Relaxed structures from a DFT study of interstitial Li at the coherent twin boundary on (111) in C (Fd-3m)

They can include metastable forms and reference structures, such as a clean host or a free molecule. Learned potentials proposed many of the starting structures, and made any amorphous part.

A guest at one site (C432Li, charge +1), relaxed in r2SCAN:
433
Lattice="7.5515 -4.3599 0 0 8.7197 0 0 0 37.0507" pbc="T T T"
C 6.292 -2.18 1.5
C 0 0 1.5
C 2.517 -0.001 1.501
C 5.034 0 1.5
C 7.551 0 1.5
C 1.258 2.18 1.501
C 3.776 2.18 1.501
C 6.294 2.18 1.5
C 2.517 4.359 1.5
C 5.035 4.36 1.5
C 1.259 6.538 1.5
C 3.776 6.538 1.5
C 5.034 -2.907 2.014
C 7.55 -2.906 2.013
C 3.776 -0.729 2.013
C 6.291 -0.726 2.013
C 2.517 1.453 2.015
C 5.036 1.454 2.013
C 1.257 3.634 2.013
C 3.777 3.634 2.013
C 6.294 3.634 2.013
C 0 5.813 2.014
C 2.517 5.811 2.013
C 1.258 7.991 2.013
C 5.034 -2.907 3.556
C 7.547 -2.905 3.552
C 3.777 -0.732 3.552
C 6.29 -0.725 3.553
C 2.517 1.453 3.558
C 5.039 1.455 3.552
C 1.255 3.637 3.552
C 3.779 3.637 3.552
C 6.296 3.635 3.553
C 0 5.813 3.556
C 2.517 5.809 3.553
C 1.257 7.988 3.552
C 6.292 -3.633 4.071
C 5.034 -1.455 4.071
C 7.545 -1.45 4.064
C 1.252 0.723 4.061
C 3.782 0.723 4.061
C 6.294 0.727 4.071
C 2.517 2.914 4.061
C 5.041 2.91 4.064
C 1.257 5.087 4.071
C 3.777 5.087 4.071
C 0 7.265 4.071
C 2.517 7.258 4.064
C 6.29 -3.63 5.616
C 5.033 -1.458 5.616
C 7.523 -1.437 5.606
C 1.223 0.706 5.589
C 3.812 0.706 5.589
C 6.296 0.73 5.616
C 2.517 2.948 5.589
C 5.063 2.923 5.606
C 1.254 5.088 5.616
C 3.78 5.088 5.616
C 2.517 7.233 5.606
C 0.001 7.262 5.616
C 6.284 -2.18 6.135
C 2.517 -0.078 6.107
C 5.046 -0.007 6.133
C 7.546 0.008 6.135
C 1.191 2.219 6.107
C 3.843 2.219 6.107
C 6.302 2.18 6.135
C 2.517 4.373 6.133
C 5.039 4.368 6.135
C 7.54 4.353 6.133
C 1.254 6.531 6.135
C 3.78 6.531 6.135
Li 2.517 1.453 6.656
C 6.286 -2.178 7.68
C 0.001 0 7.68
C 2.517 -0.044 7.71
C 5.034 0 7.68
C 7.546 0.005 7.68
C 1.22 2.202 7.71
C 3.814 2.202 7.71
C 6.3 2.182 7.68
C 2.517 4.359 7.68
C 5.04 4.365 7.68
C 1.257 6.532 7.68
C 3.777 6.532 7.68
C 5.034 -2.907 8.201
C 7.538 -2.906 8.208
C 3.781 -0.739 8.208
C 6.29 -0.725 8.201
C 5.047 1.454 8.208
C 1.251 3.644 8.208
C 3.783 3.644 8.208
C 6.295 3.634 8.201
C 0 5.813 8.201
C 2.517 5.81 8.201
C 1.253 7.981 8.208
C 2.517 1.453 8.286
C 5.034 -2.907 9.77
C 7.547 -2.907 9.775
C 3.778 -0.73 9.775
C 6.293 -0.727 9.77
C 2.517 1.453 9.803
C 5.038 1.452 9.775
C 1.257 3.637 9.775
C 3.777 3.637 9.775
C 6.293 3.633 9.77
C 0 5.813 9.77
C 2.517 5.813 9.77
C 1.256 7.99 9.775
C 6.291 -2.18 10.289
C 2.517 -0.006 10.298
C 5.036 -0.001 10.29
C 7.55 0.001 10.289
C 1.253 2.183 10.298
C 3.781 2.183 10.298
C 6.295 2.18 10.289
C 2.517 4.362 10.29
C 5.036 4.361 10.289
C 7.55 4.359 10.29
C 1.258 6.538 10.289
C 3.776 6.538 10.289
C 6.292 -2.18 11.83
C 2.517 -0.003 11.834
C 5.035 -0.001 11.83
C 7.551 0 11.83
C 1.256 2.181 11.834
C 3.778 2.181 11.834
C 6.294 2.18 11.83
C 2.517 4.36 11.83
C 5.035 4.36 11.83
C 1.258 6.539 11.83
C 3.776 6.539 11.83
C -0.001 8.719 11.83
C 6.293 -3.633 12.343
C 5.034 -1.454 12.343
C 7.55 -1.453 12.344
C 1.258 0.726 12.344
C 3.777 0.726 12.344
C 6.293 0.727 12.343
C 2.517 2.907 12.344
C 5.036 2.907 12.344
C 1.258 5.086 12.343
C 3.776 5.086 12.343
C 0 7.266 12.343
C 2.517 7.264 12.344
C 6.293 -3.633 13.884
C 5.034 -1.454 13.884
C 1.258 0.726 13.884
C 3.776 0.726 13.884
C 6.293 0.727 13.884
C -0.001 2.907 13.884
C 2.517 2.907 13.884
C 5.035 2.907 13.884
C 1.258 5.086 13.884
C 3.776 5.086 13.884
C 0 7.266 13.884
C 2.517 7.265 13.884
C 5.034 -2.907 14.397
C 1.259 -0.727 14.397
C 3.776 -0.727 14.397
C 6.293 -0.727 14.397
C 0 1.453 14.397
C 2.517 1.453 14.397
C 5.035 1.453 14.397
C 1.258 3.633 14.397
C 3.776 3.633 14.397
C 6.293 3.633 14.397
C 0 5.813 14.397
C 2.517 5.813 14.397
C 5.034 -2.907 15.937
C 1.259 -0.727 15.937
C 3.776 -0.727 15.937
C 6.293 -0.727 15.937
C 0 1.453 15.937
C 2.517 1.453 15.937
C 5.034 1.453 15.937
C 1.258 3.633 15.937
C 3.776 3.633 15.937
C 6.293 3.633 15.937
C 0 5.813 15.937
C 2.517 5.813 15.937
C 3.776 -2.18 16.45
C 6.293 -2.18 16.45
C 0 0 16.45
C 2.517 0 16.45
C 5.034 0 16.45
C 1.259 2.18 16.45
C 3.776 2.18 16.45
C 6.293 2.18 16.45
C 0 4.36 16.45
C 2.517 4.36 16.45
C 5.034 4.36 16.45
C 1.259 6.539 16.45
C 3.776 -2.18 17.991
C 6.293 -2.18 17.991
C 0 0 17.991
C 2.517 0 17.991
C 5.034 0 17.991
C 1.259 2.18 17.991
C 3.776 2.18 17.991
C 6.293 2.18 17.991
C 0 4.36 17.991
C 2.517 4.36 17.991
C 5.034 4.36 17.991
C 1.259 6.54 17.991
C 6.293 -3.633 18.503
C 2.517 -1.454 18.503
C 5.034 -1.453 18.503
C 1.259 0.726 18.503
C 3.776 0.726 18.503
C 6.293 0.726 18.503
C 0 2.906 18.503
C 2.517 2.906 18.503
C 5.034 2.906 18.503
C 1.259 5.086 18.503
C 3.776 5.086 18.503
C 0 7.266 18.503
C 6.293 -3.633 20.044
C 2.517 -1.453 20.044
C 5.034 -1.453 20.044
C 1.259 0.726 20.044
C 3.776 0.726 20.044
C 6.293 0.726 20.044
C 0 2.906 20.044
C 2.517 2.906 20.044
C 5.034 2.906 20.044
C 1.259 5.086 20.044
C 3.776 5.086 20.044
C 0 7.266 20.044
C 5.034 -2.907 20.557
C 1.259 -0.727 20.557
C 3.776 -0.727 20.557
C 6.293 -0.727 20.557
C 0 1.453 20.557
C 2.517 1.453 20.557
C 5.034 1.453 20.557
C 1.259 3.633 20.557
C 3.776 3.633 20.557
C 6.293 3.633 20.557
C 0 5.813 20.557
C 2.517 5.813 20.557
C 5.034 -2.907 22.097
C 1.259 -0.727 22.097
C 3.776 -0.727 22.097
C 6.293 -0.727 22.097
C 0 1.453 22.097
C 2.517 1.453 22.097
C 5.034 1.453 22.097
C 1.259 3.633 22.097
C 3.776 3.633 22.097
C 6.293 3.633 22.097
C 0 5.813 22.097
C 2.517 5.813 22.097
C 3.776 -2.18 22.61
C 6.293 -2.18 22.61
C 0 0 22.61
C 2.517 0 22.61
C 5.034 0 22.61
C 1.259 2.18 22.61
C 3.776 2.18 22.61
C 6.293 2.18 22.61
C 0 4.36 22.61
C 2.517 4.36 22.61
C 5.034 4.36 22.61
C 1.259 6.54 22.61
C 3.776 -2.18 24.15
C 6.293 -2.18 24.15
C 0 0 24.15
C 2.517 0 24.15
C 5.034 0 24.15
C 1.259 2.18 24.15
C 3.776 2.18 24.15
C 6.293 2.18 24.15
C 0 4.36 24.15
C 2.517 4.36 24.15
C 5.034 4.36 24.15
C 1.259 6.54 24.15
C 6.293 -3.633 24.663
C 2.517 -1.453 24.663
C 5.034 -1.453 24.663
C 1.259 0.726 24.663
C 3.776 0.726 24.663
C 6.293 0.726 24.663
C 0 2.906 24.663
C 2.517 2.906 24.663
C 5.034 2.906 24.663
C 1.259 5.086 24.663
C 3.776 5.086 24.663
C 0 7.266 24.663
C 6.293 -3.633 26.202
C 2.517 -1.453 26.202
C 5.034 -1.453 26.202
C 1.259 0.726 26.202
C 3.776 0.726 26.202
C 6.293 0.726 26.202
C 0 2.906 26.202
C 2.517 2.906 26.202
C 5.034 2.906 26.202
C 1.259 5.086 26.202
C 3.776 5.086 26.202
C 0 7.266 26.202
C 5.034 -2.907 26.718
C 1.259 -0.727 26.718
C 3.776 -0.727 26.718
C 6.293 -0.727 26.718
C 0 1.453 26.718
C 2.517 1.453 26.718
C 5.034 1.453 26.718
C 1.259 3.633 26.718
C 3.776 3.633 26.718
C 6.293 3.633 26.718
C 0 5.813 26.718
C 2.517 5.813 26.718
C 5.034 -2.907 28.283
C 1.259 -0.727 28.283
C 3.776 -0.727 28.283
C 6.293 -0.727 28.283
C 0 1.453 28.283
C 2.517 1.453 28.283
C 5.034 1.453 28.283
C 1.259 3.633 28.283
C 3.776 3.633 28.283
C 6.293 3.633 28.283
C 0 5.813 28.283
C 2.517 5.813 28.283
C 6.293 -3.633 28.799
C 2.517 -1.453 28.799
C 5.034 -1.453 28.799
C 1.259 0.726 28.799
C 3.776 0.726 28.799
C 6.293 0.726 28.799
C 0 2.906 28.799
C 2.517 2.906 28.799
C 5.034 2.906 28.799
C 1.259 5.086 28.799
C 3.776 5.086 28.799
C 0 7.266 28.799
C 6.293 -3.633 30.338
C 2.517 -1.453 30.338
C 5.034 -1.453 30.338
C 1.259 0.726 30.338
C 3.776 0.726 30.338
C 6.293 0.726 30.338
C 0 2.906 30.338
C 2.517 2.906 30.338
C 5.034 2.906 30.338
C 1.259 5.086 30.338
C 3.776 5.086 30.338
C 0 7.266 30.338
C 3.776 -2.18 30.851
C 6.293 -2.18 30.851
C 0 0 30.851
C 2.517 0 30.851
C 5.034 0 30.851
C 1.259 2.18 30.851
C 3.776 2.18 30.851
C 6.293 2.18 30.851
C 0 4.36 30.851
C 2.517 4.36 30.851
C 5.034 4.36 30.851
C 1.259 6.54 30.851
C 3.776 -2.18 32.391
C 6.293 -2.18 32.391
C 0 0 32.391
C 2.517 0 32.391
C 5.034 0 32.391
C 1.259 2.18 32.391
C 3.776 2.18 32.391
C 6.293 2.18 32.391
C 0 4.36 32.391
C 2.517 4.36 32.391
C 5.034 4.36 32.391
C 1.259 6.54 32.391
C 5.034 -2.907 32.904
C 1.259 -0.727 32.904
C 3.776 -0.727 32.904
C 6.293 -0.727 32.904
C 0 1.453 32.904
C 2.517 1.453 32.904
C 5.034 1.453 32.904
C 1.259 3.633 32.904
C 3.776 3.633 32.904
C 6.293 3.633 32.904
C 0 5.813 32.904
C 2.517 5.813 32.904
C 5.034 -2.907 34.444
C 1.259 -0.727 34.444
C 3.776 -0.727 34.444
C 6.293 -0.727 34.444
C 0 1.453 34.444
C 2.517 1.453 34.444
C 5.034 1.453 34.444
C 1.259 3.633 34.444
C 3.776 3.633 34.444
C 6.293 3.633 34.444
C 0 5.813 34.444
C 2.517 5.813 34.444
C 6.293 -3.633 34.957
C 2.517 -1.453 34.957
C 5.034 -1.453 34.957
C 1.259 0.726 34.957
C 3.776 0.726 34.957
C 6.293 0.726 34.957
C 0 2.906 34.957
C 2.517 2.906 34.957
C 5.034 2.906 34.957
C 1.259 5.086 34.957
C 3.776 5.086 34.957
C 0 7.266 34.957
C 6.293 -3.633 36.497
C 2.517 -1.454 36.498
C 5.034 -1.453 36.497
C 1.259 0.726 36.498
C 3.776 0.726 36.498
C 6.293 0.727 36.497
C 0 2.906 36.498
C 2.517 2.906 36.498
C 5.034 2.906 36.498
C 1.258 5.086 36.497
C 3.776 5.086 36.497
C 0 7.266 36.497
C 3.776 -2.181 37.01
C 6.293 -2.18 37.01
C 0 0 37.01
C 2.517 0 37.011
C 5.034 0 37.01
C 1.259 2.18 37.011
C 3.776 2.18 37.011
C 6.293 2.18 37.01
C 0 4.36 37.01
C 2.517 4.359 37.01
C 5.035 4.36 37.01
C 1.259 6.539 37.01

A guest at one site (C432Li, charge +1), relaxed in r2SCAN:
433
Lattice="7.5515 -4.3599 0 0 8.7197 0 0 0 37.0507" pbc="T T T"
C 3.773 -2.179 1.498
C 6.289 -2.177 1.497
C 0 0 1.503
C 2.522 0.001 1.497
C 5.034 0 1.501
C 1.262 2.183 1.497
C 3.779 2.181 1.498
C 6.292 2.175 1.497
C 0 4.356 1.498
C 2.517 4.36 1.501
C 5.029 4.361 1.497
C 1.26 6.534 1.497
C 5.028 -2.903 2.009
C 1.265 -0.731 2.005
C 3.777 -0.726 2.016
C 6.292 -0.726 2.016
C 0 1.46 2.005
C 2.524 1.457 2.009
C 5.034 1.451 2.016
C 1.26 3.634 2.016
C 3.774 3.634 2.016
C 6.287 3.629 2.005
C 0 5.805 2.009
C 2.517 5.811 2.016
C 1.295 -0.748 3.533
C 0 1.495 3.533
C 6.257 3.612 3.533
C 5.006 -2.89 3.551
C 3.779 -0.724 3.561
C 6.289 -0.726 3.561
C 5.035 1.449 3.561
C 2.546 1.469 3.551
C 1.263 3.634 3.561
C 3.773 3.636 3.561
C 0 5.78 3.551
C 2.516 5.808 3.561
C 6.225 -3.595 4.052
C 2.528 -1.46 4.078
C 5.029 -1.446 4.08
C 3.785 0.727 4.08
C 6.289 0.718 4.08
C 1.326 0.765 4.052
C 0 2.919 4.078
C 2.522 2.914 4.08
C 5.023 2.9 4.078
C 1.263 5.078 4.08
C 3.767 5.087 4.08
C 0 7.188 4.052
Li 0 0 4.6
C 2.517 -1.453 5.626
C 5.029 -1.449 5.627
C 3.783 0.729 5.627
C 6.292 0.719 5.627
C 0 2.906 5.626
C 2.523 2.911 5.627
C 5.035 2.907 5.626
C 1.26 5.079 5.627
C 3.769 5.089 5.627
C 6.256 -3.612 5.657
C 1.296 0.748 5.657
C 0 7.223 5.657
C 3.774 -2.179 6.144
C 5.034 0 6.144
C 3.778 2.181 6.144
C 0 4.357 6.144
C 2.517 4.36 6.144
C 6.286 -2.169 6.151
C 0 0 6.227
C 2.53 0 6.151
C 1.265 2.191 6.151
C 6.287 2.168 6.151
C 5.021 4.36 6.151
C 1.265 6.528 6.151
C 3.775 -2.18 7.687
C 6.291 -2.176 7.692
C 0 0 7.721
C 2.522 0 7.692
C 5.034 0 7.687
C 1.261 2.184 7.692
C 3.777 2.18 7.687
C 6.291 2.176 7.692
C 0 4.358 7.687
C 2.517 4.36 7.687
C 5.03 4.359 7.692
C 1.261 6.536 7.692
C 5.033 -2.906 8.207
C 1.264 -0.73 8.215
C 3.778 -0.727 8.207
C 6.293 -0.725 8.207
C 0 1.46 8.215
C 2.519 1.454 8.207
C 5.033 1.452 8.207
C 1.259 3.635 8.207
C 3.774 3.632 8.207
C 6.287 3.63 8.215
C 0 5.811 8.207
C 2.519 5.812 8.207
C 5.034 -2.907 9.773
C 1.261 -0.728 9.777
C 3.777 -0.727 9.773
C 6.293 -0.726 9.773
C 0 1.456 9.777
C 2.518 1.453 9.773
C 5.034 1.452 9.773
C 1.259 3.634 9.773
C 3.775 3.632 9.773
C 6.291 3.632 9.777
C 0 5.812 9.773
C 2.518 5.812 9.773
C 3.776 -2.18 10.289
C 6.292 -2.179 10.29
C 0 0 10.291
C 2.519 0 10.29
C 5.034 0 10.289
C 1.259 2.181 10.29
C 3.776 2.18 10.289
C 6.292 2.178 10.29
C 0 4.36 10.289
C 2.517 4.36 10.289
C 5.033 4.36 10.29
C 1.259 6.538 10.29
C 3.776 -2.18 11.829
C 6.293 -2.18 11.829
C 0 0 11.83
C 2.518 0 11.829
C 5.034 0 11.829
C 1.259 2.18 11.829
C 3.776 2.18 11.829
C 6.293 2.179 11.829
C 0 4.36 11.829
C 2.517 4.36 11.829
C 5.034 4.36 11.829
C 1.259 6.539 11.829
C 6.293 -3.633 12.342
C 2.517 -1.454 12.342
C 5.034 -1.453 12.342
C 1.259 0.726 12.342
C 3.776 0.726 12.342
C 6.293 0.726 12.342
C 0 2.906 12.342
C 2.517 2.906 12.342
C 5.034 2.906 12.342
C 1.259 5.086 12.342
C 3.776 5.086 12.342
C 0 7.266 12.342
C 6.293 -3.633 13.882
C 2.517 -1.454 13.882
C 5.034 -1.454 13.883
C 1.259 0.726 13.882
C 3.776 0.726 13.883
C 6.293 0.726 13.883
C 0 2.906 13.882
C 2.517 2.906 13.883
C 5.034 2.906 13.882
C 1.259 5.086 13.883
C 3.776 5.086 13.883
C 0 7.266 13.882
C 5.034 -2.907 14.395
C 1.259 -0.727 14.395
C 3.776 -0.727 14.395
C 6.293 -0.727 14.395
C 0 1.453 14.395
C 2.517 1.453 14.395
C 5.034 1.453 14.395
C 1.259 3.633 14.395
C 3.776 3.633 14.395
C 6.293 3.633 14.395
C 0 5.813 14.395
C 2.517 5.813 14.395
C 5.034 -2.907 15.936
C 1.259 -0.727 15.936
C 3.776 -0.727 15.936
C 6.293 -0.727 15.936
C 0 1.453 15.936
C 2.517 1.453 15.936
C 5.034 1.453 15.936
C 1.259 3.633 15.936
C 3.776 3.633 15.936
C 6.293 3.633 15.936
C 0 5.813 15.936
C 2.517 5.813 15.936
C 3.776 -2.18 16.449
C 6.293 -2.18 16.449
C 0 0 16.449
C 2.517 0 16.449
C 5.034 0 16.449
C 1.259 2.18 16.449
C 3.776 2.18 16.449
C 6.293 2.18 16.449
C 0 4.36 16.449
C 2.517 4.36 16.449
C 5.034 4.36 16.449
C 1.259 6.539 16.449
C 3.776 -2.18 17.989
C 6.293 -2.18 17.989
C 0 0 17.989
C 2.517 0 17.989
C 5.034 0 17.989
C 1.259 2.18 17.989
C 3.776 2.18 17.989
C 6.293 2.18 17.989
C 0 4.36 17.989
C 2.517 4.36 17.989
C 5.034 4.36 17.989
C 1.259 6.539 17.989
C 6.293 -3.634 18.502
C 2.517 -1.454 18.502
C 5.034 -1.454 18.502
C 1.259 0.726 18.502
C 3.776 0.726 18.502
C 6.293 0.726 18.502
C 0 2.906 18.502
C 2.517 2.906 18.502
C 5.034 2.906 18.502
C 1.259 5.086 18.502
C 3.776 5.086 18.502
C 0 7.266 18.502
C 6.293 -3.634 20.042
C 2.517 -1.454 20.042
C 5.034 -1.454 20.042
C 1.259 0.726 20.042
C 3.776 0.726 20.042
C 6.293 0.726 20.042
C 0 2.906 20.042
C 2.517 2.906 20.042
C 5.034 2.906 20.042
C 1.259 5.086 20.042
C 3.776 5.086 20.042
C 0 7.266 20.042
C 5.034 -2.907 20.555
C 1.259 -0.727 20.555
C 3.776 -0.727 20.555
C 6.293 -0.727 20.555
C 0 1.453 20.555
C 2.517 1.453 20.555
C 5.034 1.453 20.555
C 1.259 3.633 20.555
C 3.776 3.633 20.555
C 6.293 3.633 20.555
C 0 5.813 20.555
C 2.517 5.813 20.555
C 5.034 -2.907 22.095
C 1.259 -0.727 22.095
C 3.776 -0.727 22.095
C 6.293 -0.727 22.095
C 0 1.453 22.095
C 2.517 1.453 22.095
C 5.034 1.453 22.095
C 1.259 3.633 22.095
C 3.776 3.633 22.095
C 6.293 3.633 22.095
C 0 5.813 22.095
C 2.517 5.813 22.095
C 3.776 -2.18 22.608
C 6.293 -2.18 22.608
C 0 0 22.608
C 2.517 0 22.608
C 5.034 0 22.608
C 1.259 2.18 22.608
C 3.776 2.18 22.608
C 6.293 2.18 22.608
C 0 4.36 22.608
C 2.517 4.36 22.608
C 5.034 4.36 22.608
C 1.259 6.539 22.608
C 3.776 -2.18 24.148
C 6.293 -2.18 24.148
C 0 0 24.148
C 2.517 0 24.148
C 5.034 0 24.148
C 1.259 2.18 24.148
C 3.776 2.18 24.148
C 6.293 2.18 24.148
C 0 4.36 24.148
C 2.517 4.36 24.148
C 5.034 4.36 24.148
C 1.259 6.539 24.148
C 6.293 -3.634 24.661
C 2.517 -1.454 24.661
C 5.034 -1.454 24.661
C 1.259 0.726 24.661
C 3.776 0.726 24.661
C 6.293 0.726 24.661
C 0 2.906 24.661
C 2.517 2.906 24.661
C 5.034 2.906 24.661
C 1.259 5.086 24.661
C 3.776 5.086 24.661
C 0 7.266 24.661
C 6.293 -3.634 26.2
C 2.517 -1.454 26.2
C 5.034 -1.454 26.2
C 1.259 0.726 26.2
C 3.776 0.726 26.2
C 6.293 0.726 26.2
C 0 2.906 26.2
C 2.517 2.906 26.2
C 5.034 2.906 26.2
C 1.259 5.086 26.2
C 3.776 5.086 26.2
C 0 7.266 26.2
C 5.034 -2.907 26.716
C 1.259 -0.727 26.716
C 3.776 -0.727 26.716
C 6.293 -0.727 26.716
C 0 1.453 26.716
C 2.517 1.453 26.716
C 5.034 1.453 26.716
C 1.259 3.633 26.716
C 3.776 3.633 26.716
C 6.293 3.633 26.716
C 0 5.813 26.716
C 2.517 5.813 26.716
C 5.034 -2.907 28.281
C 1.259 -0.727 28.281
C 3.776 -0.727 28.281
C 6.293 -0.727 28.281
C 0 1.453 28.281
C 2.517 1.453 28.281
C 5.034 1.453 28.281
C 1.259 3.633 28.281
C 3.776 3.633 28.281
C 6.293 3.633 28.281
C 0 5.813 28.281
C 2.517 5.813 28.281
C 6.293 -3.634 28.797
C 2.517 -1.454 28.797
C 5.034 -1.454 28.797
C 1.259 0.726 28.797
C 3.776 0.726 28.797
C 6.293 0.726 28.797
C 0 2.906 28.797
C 2.517 2.906 28.797
C 5.034 2.906 28.797
C 1.259 5.086 28.797
C 3.776 5.086 28.797
C 0 7.266 28.797
C 6.293 -3.634 30.336
C 2.517 -1.454 30.336
C 5.034 -1.454 30.336
C 1.259 0.726 30.336
C 3.776 0.726 30.336
C 6.293 0.726 30.336
C 0 2.906 30.336
C 2.517 2.906 30.336
C 5.034 2.906 30.336
C 1.259 5.086 30.336
C 3.776 5.086 30.336
C 0 7.266 30.336
C 3.776 -2.18 30.849
C 6.293 -2.18 30.849
C 0 0 30.849
C 2.517 0 30.849
C 5.034 0 30.849
C 1.259 2.18 30.849
C 3.776 2.18 30.849
C 6.293 2.18 30.849
C 0 4.36 30.849
C 2.517 4.36 30.849
C 5.034 4.36 30.849
C 1.259 6.539 30.849
C 3.776 -2.18 32.389
C 6.293 -2.18 32.389
C 0 0 32.389
C 2.517 0 32.389
C 5.034 0 32.389
C 1.259 2.18 32.389
C 3.776 2.18 32.389
C 6.293 2.18 32.389
C 0 4.36 32.389
C 2.517 4.36 32.389
C 5.034 4.36 32.389
C 1.259 6.539 32.389
C 5.034 -2.907 32.902
C 1.259 -0.727 32.902
C 3.776 -0.727 32.902
C 6.293 -0.727 32.902
C 0 1.453 32.902
C 2.517 1.453 32.902
C 5.034 1.453 32.902
C 1.259 3.633 32.902
C 3.776 3.633 32.902
C 6.293 3.633 32.902
C 0 5.813 32.902
C 2.517 5.813 32.902
C 5.034 -2.907 34.443
C 1.259 -0.727 34.443
C 3.776 -0.727 34.442
C 6.293 -0.727 34.442
C 0 1.453 34.443
C 2.517 1.453 34.443
C 5.035 1.453 34.442
C 1.259 3.633 34.442
C 3.776 3.633 34.442
C 6.293 3.633 34.443
C 0 5.813 34.443
C 2.517 5.813 34.442
C 6.293 -3.634 34.956
C 2.517 -1.453 34.955
C 5.034 -1.453 34.955
C 1.259 0.726 34.956
C 3.776 0.727 34.955
C 6.293 0.726 34.955
C 0 2.906 34.955
C 2.518 2.906 34.955
C 5.035 2.906 34.955
C 1.259 5.086 34.955
C 3.775 5.086 34.955
C 0 7.266 34.956
C 6.292 -3.633 36.497
C 2.517 -1.454 36.495
C 5.033 -1.453 36.496
C 1.259 0.727 36.497
C 3.777 0.727 36.496
C 6.293 0.725 36.496
C 0 2.906 36.495
C 2.518 2.907 36.496
C 5.035 2.906 36.495
C 1.259 5.085 36.496
C 3.775 5.087 36.496
C 0 7.265 36.497
C 3.774 -2.179 37.008
C 6.292 -2.179 37.008
C 0 0 37.01
C 2.519 0 37.008
C 5.034 0 37.01
C 1.26 2.181 37.008
C 3.777 2.18 37.008
C 6.293 2.178 37.008
C 0 4.358 37.008
C 2.517 4.36 37.01
C 5.033 4.36 37.008
C 1.259 6.538 37.008
